Relaxed crystal structures

CuAuInAlTe4 (I-4), relaxed in HSE06+D3:
{"group": "I-4", "cell": {"a": 6.15, "c": 12.167}, "sites": [["Au", "2a", 0, 0, 0], ["Cu", "2c", 0, 0.5, 0.25], ["In", "2d", 0, 0.5, 0.75], ["Al", "2b", 0, 0, 0.5], ["Te", "8g", 0.2271, 0.2576, 0.3759]]}

CuAuInGaSe4 (I-4), relaxed in HSE06+D3:
{"group": "I-4", "cell": {"a": 5.789, "c": 11.281}, "sites": [["Au", "2a", 0, 0, 0], ["Cu", "2c", 0, 0.5, 0.25], ["In", "2d", 0, 0.5, 0.75], ["Ga", "2b", 0, 0, 0.5], ["Se", "8g", 0.2234, 0.2501, 0.3751]]}

AgCuInAlTe4 (I-4), relaxed in HSE06+D3:
{"group": "I-4", "cell": {"a": 6.205, "c": 12.091}, "sites": [["Ag", "2a", 0, 0, 0], ["Cu", "2c", 0, 0.5, 0.25], ["In", "2d", 0, 0.5, 0.75], ["Al", "2b", 0, 0, 0.5], ["Te", "8g", 0.2253, 0.2544, 0.3751]]}

CuAuInGaTe4 (I-4), relaxed in HSE06+D3:
{"group": "I-4", "cell": {"a": 6.153, "c": 12.158}, "sites": [["Au", "2a", 0, 0, 0], ["Cu", "2c", 0, 0.5, 0.25], ["In", "2d", 0, 0.5, 0.75], ["Ga", "2b", 0, 0, 0.5], ["Te", "8g", 0.2276, 0.2587, 0.3756]]}

CuAuInAlSe4 (I-4), relaxed in HSE06+D3:
{"group": "I-4", "cell": {"a": 5.775, "c": 11.269}, "sites": [["Au", "2a", 0, 0, 0], ["Cu", "2c", 0, 0.5, 0.25], ["In", "2d", 0, 0.5, 0.75], ["Al", "2b", 0, 0, 0.5], ["Se", "8g", 0.2218, 0.2477, 0.3759]]}

AgCuAl2Te4 (I-4), no spin, relaxed in HSE06+D3:
{"group": "I-4", "cell": {"a": 6.112, "c": 11.871}, "sites": [["Ag", "2a", 0, 0, 0], ["Cu", "2c", 0, 0.5, 0.25], ["Al", "2d", 0, 0.5, 0.75], ["Al", "2b", 0, 0, 0.5], ["Te", "8g", 0.2382, 0.2419, 0.3696]]}
